Relaxed point defects in ZrPd2 (I4/mmm)

Each is one defect in a periodic cell, named by the atoms that it adds and removes. Nearby atoms may have rearranged, and its site needn't be the most stable one. Unless it was free, the lattice is the bulk crystal's, which may come from another functional.

One interstitial H atom (HPd6Zr3), relaxed in r2SCAN with the lattice free:
10
Lattice="-3.4714 3.4693 0 8.6786 -8.6734 4.3459 -3.4788 13.87 0" pbc="T T T"
Zr 0.044 -0.026 0.027
Zr -3.478 6.923 0.031
Zr -3.527 10.403 0.027
Pd -1.742 5.188 1.433
Pd -1.79 8.692 1.407
Pd -1.701 12.085 1.407
Pd 3.566 -3.532 2.92
Pd 3.365 3.501 2.92
H 1.726 6.919 2.853
Pd 3.465 -0.016 2.952
